Relaxed crystal structures

Pd2ZrIn (Fm-3m), relaxed in PBE:
{"group": "Fm-3m", "cell": {"a": 6.628}, "sites": [["Pd", "8c", 0.25, 0.25, 0.25], ["Zr", "4a", 0, 0, 0], ["In", "4b", 0.5, 0.5, 0.5]]}

La2YIn (P4/mmm), relaxed in r2SCAN:
{"group": "P4/mmm", "cell": {"a": 4.894, "c": 5.224}, "sites": [["La", "2e", 0, 0.5, 0.5], ["Y", "1c", 0.5, 0.5, 0], ["In", "1a", 0, 0, 0]]}

InPb2Bi (P4/mmm), relaxed in r2SCAN:
{"group": "P4/mmm", "cell": {"a": 4.979, "c": 4.929}, "sites": [["Pb", "2e", 0, 0.5, 0.5], ["Bi", "1c", 0.5, 0.5, 0], ["In", "1a", 0, 0, 0]]}

InPb2Sn (P4/mmm), relaxed in r2SCAN:
{"group": "P4/mmm", "cell": {"a": 4.814, "c": 5.045}, "sites": [["Pb", "2e", 0, 0.5, 0.5], ["Sn", "1c", 0.5, 0.5, 0], ["In", "1a", 0, 0, 0]]}

TlInPb2 (P4/mmm), relaxed in r2SCAN:
{"group": "P4/mmm", "cell": {"a": 4.954, "c": 4.848}, "sites": [["Pb", "2e", 0, 0.5, 0.5], ["Tl", "1c", 0.5, 0.5, 0], ["In", "1a", 0, 0, 0]]}

MgInPb2 (P4/mmm), relaxed in r2SCAN:
{"group": "P4/mmm", "cell": {"a": 4.92, "c": 4.52}, "sites": [["Pb", "2e", 0, 0.5, 0.5], ["Mg", "1c", 0.5, 0.5, 0], ["In", "1a", 0, 0, 0]]}

TlInPb2 (R-3m), relaxed in r2SCAN:
{"group": "R-3m", "cell": {"a": 3.497, "c": 33.865}, "sites": [["In", "3a", 0, 0, 0], ["Tl", "3b", 0, 0, 0.5], ["Pb", "6c", 0, 0, 0.2543]]}

TlInPb2 (P4/mmm), relaxed in r2SCAN:
{"group": "P4/mmm", "cell": {"a": 3.47, "c": 9.902}, "sites": [["In", "1a", 0, 0, 0], ["Tl", "1b", 0, 0, 0.5], ["Pb", "2h", 0.5, 0.5, 0.2386]]}
